Relaxed structures: Fm-3m CdF2(110) on P42/mnm MgF2(100)

2 cells of CdF2(110) on 3 of MgF2(100), with [001] along [01-1]; the film is strained by +4.4% and −2.5% in the plane and −0.5% along its normal. The learned potential PET-MAD placed the film on the substrate, for up to three pairs of terminations. DFT then relaxed up to 6 Å on each side of the interface, with the rest of the substrate held and the rest of the film rigid, and the same atoms of each slab alone.

The interface (20 Cd, 88 F and 24 Mg atoms), relaxed in r2SCAN+rVV10:
132
Lattice="3.0267 4.5863 0 -6.0533 4.5863 0 0 0 50.4" pbc="T T F"
F -0.001 1.638 6.714
F -3.028 6.224 6.714
F -0.001 6.224 6.714
Mg -1.514 2.237 7.696
Mg -4.541 6.823 7.696
Mg -1.514 6.823 7.696
F -3.027 3.308 8.543
F 0 3.308 8.543
F -3.027 7.894 8.543
F -4.541 5.539 9.156
F -1.514 5.539 9.156
F 1.513 5.539 9.156
Mg -0.001 0.003 10.034
Mg -3.027 4.589 10.034
Mg -0.001 4.589 10.034
F -4.54 3.659 10.922
F -1.514 3.66 10.922
F 1.513 3.66 10.922
F 0 1.375 11.443
F -3.027 5.961 11.443
F 0 5.961 11.443
Mg -1.513 2.293 12.344
Mg 1.513 2.293 12.344
Mg -1.513 6.88 12.344
F -3.027 3.198 13.249
F 0 3.198 13.249
F -3.027 7.784 13.249
F -4.54 5.491 13.732
F -1.513 5.491 13.732
F 1.513 5.491 13.732
Mg 0 0 14.637
Mg -3.027 4.586 14.637
Mg 0 4.586 14.637
F -4.54 3.682 15.542
F -1.513 3.682 15.542
F 1.513 3.682 15.542
F 0 1.388 16.025
F -3.027 5.975 16.025
F 0 5.975 16.025
Mg -1.513 2.293 16.93
Mg 1.513 2.293 16.93
Mg -1.513 6.88 16.93
F -3.027 3.198 17.835
F 0 3.198 17.835
F -3.027 7.784 17.835
F -4.54 5.491 18.319
F -1.513 5.491 18.319
F 1.513 5.491 18.319
Mg 0 0 19.223
Mg -3.027 4.586 19.223
Mg 0 4.586 19.223
F -4.534 3.656 20.137
F -1.52 3.696 20.138
F 1.503 3.661 20.121
F -3.055 5.945 20.626
F -0.002 5.972 20.649
F -0.012 1.376 20.655
Mg -1.539 2.37 21.547
Mg -4.553 6.858 21.543
Mg -1.535 6.826 21.552
F -3.033 7.812 22.339
F 0.006 3.254 22.427
F -3.096 3.171 22.548
F 1.543 5.551 22.869
F -1.668 5.482 22.987
F -4.509 5.579 23.108
Mg 3.003 4.583 23.65
Mg -0.017 4.702 23.784
Mg -3.107 4.386 24.154
F 1.569 3.809 24.689
F -4.885 3.768 24.892
F -1.384 3.812 24.859
F 0.128 6.102 25.093
F -3.152 5.37 26.001
Cd -3.576 7.526 26.509
Cd -0.865 5.121 26.694
F 0.306 3.184 26.93
F -1.611 7.125 27.394
F -3.106 9.017 28.232
Cd -3.829 4.289 28.396
F 0.383 5.905 28.409
F -1.682 4.036 28.506
F -4.25 6.442 28.527
Cd -0.566 2.008 28.557
F 0.213 3.181 30.339
Cd -3.566 7.696 30.342
F -1.292 7.69 30.268
F -2.819 5.427 30.422
Cd -0.561 5.389 30.355
F 1.821 5.382 30.453
Cd -0.528 1.961 32.242
Cd -3.555 4.254 32.242
F -1.271 4.25 32.242
F -4.298 6.543 32.242
F 0.214 6.555 32.243
F -2.813 8.848 32.243
F 0.214 3.115 34.134
F -2.813 5.408 34.134
Cd -0.528 5.4 34.134
F 1.755 5.397 34.134
Cd -3.555 7.694 34.134
F -1.271 7.69 34.134
Cd -0.528 1.961 36.025
Cd -3.555 4.254 36.025
F -1.271 4.25 36.025
F -4.298 6.543 36.025
F 0.214 6.555 36.025
F -2.813 8.848 36.025
F 0.214 3.115 37.917
F -2.813 5.408 37.917
Cd -0.528 5.4 37.916
F 1.755 5.397 37.917
Cd -3.555 7.694 37.916
F -1.271 7.69 37.917
Cd -0.533 1.964 39.769
Cd -3.56 4.257 39.769
F -1.278 4.26 39.807
F 0.212 6.55 39.799
F -4.305 6.553 39.807
F -2.814 8.843 39.799
F 0.21 3.154 41.638
F -2.817 5.447 41.638
F 1.744 5.368 41.642
F -1.283 7.661 41.642
Cd -0.536 5.408 41.782
Cd -3.562 7.701 41.782
Cd -0.538 1.968 43.404
Cd -3.565 4.261 43.404
F -1.355 4.205 43.602
F -4.382 6.498 43.602
F 0.273 6.61 43.609
F -2.754 8.903 43.609

The strained slab of Fm-3m CdF2(110) alone (20 Cd and 40 F atoms), relaxed in r2SCAN+rVV10:
60
Lattice="3.0267 4.5863 0 -6.0533 4.5863 0 0 0 30.24" pbc="T T F"
F 0.143 3.1 6.609
F 1.55 5.269 6.609
F -2.884 5.394 6.609
F -1.476 7.561 6.609
Cd -0.667 5.331 6.798
Cd -3.693 7.625 6.799
Cd -0.666 1.892 8.436
Cd -3.693 4.185 8.436
F -1.413 4.147 8.556
F -4.44 6.44 8.556
F 0.08 6.516 8.555
F -2.946 8.809 8.557
F 0.078 3.041 10.393
F -2.948 5.333 10.392
Cd -0.665 5.333 10.431
F 1.617 5.33 10.392
Cd -3.692 7.625 10.431
F -1.41 7.624 10.392
Cd -0.664 1.892 12.282
Cd -3.691 4.185 12.282
F -1.407 4.181 12.282
F -4.434 6.475 12.282
F 0.078 6.486 12.283
F -2.949 8.779 12.283
F 0.078 3.046 14.174
F -2.949 5.34 14.174
Cd -0.664 5.332 14.174
F 1.62 5.328 14.174
Cd -3.691 7.625 14.174
F -1.407 7.621 14.174
Cd -0.664 1.892 16.065
Cd -3.691 4.185 16.065
F -1.407 4.181 16.065
F -4.434 6.475 16.065
F 0.078 6.486 16.066
F -2.949 8.779 16.066
F 0.078 3.046 17.957
F -2.949 5.34 17.957
Cd -0.664 5.332 17.957
F 1.62 5.328 17.957
Cd -3.691 7.625 17.957
F -1.407 7.621 17.957
Cd -0.669 1.895 19.809
Cd -3.696 4.188 19.809
F -1.414 4.191 19.847
F -4.44 6.485 19.847
F 0.076 6.481 19.839
F -2.95 8.774 19.839
F 0.074 3.085 21.679
F 1.608 5.299 21.682
F -2.953 5.378 21.679
F -1.419 7.592 21.682
Cd -0.671 5.339 21.822
Cd -3.698 7.632 21.822
Cd -0.674 1.9 23.445
Cd -3.701 4.193 23.445
F -1.491 4.136 23.642
F -4.518 6.429 23.642
F 0.137 6.541 23.649
F -2.89 8.834 23.649
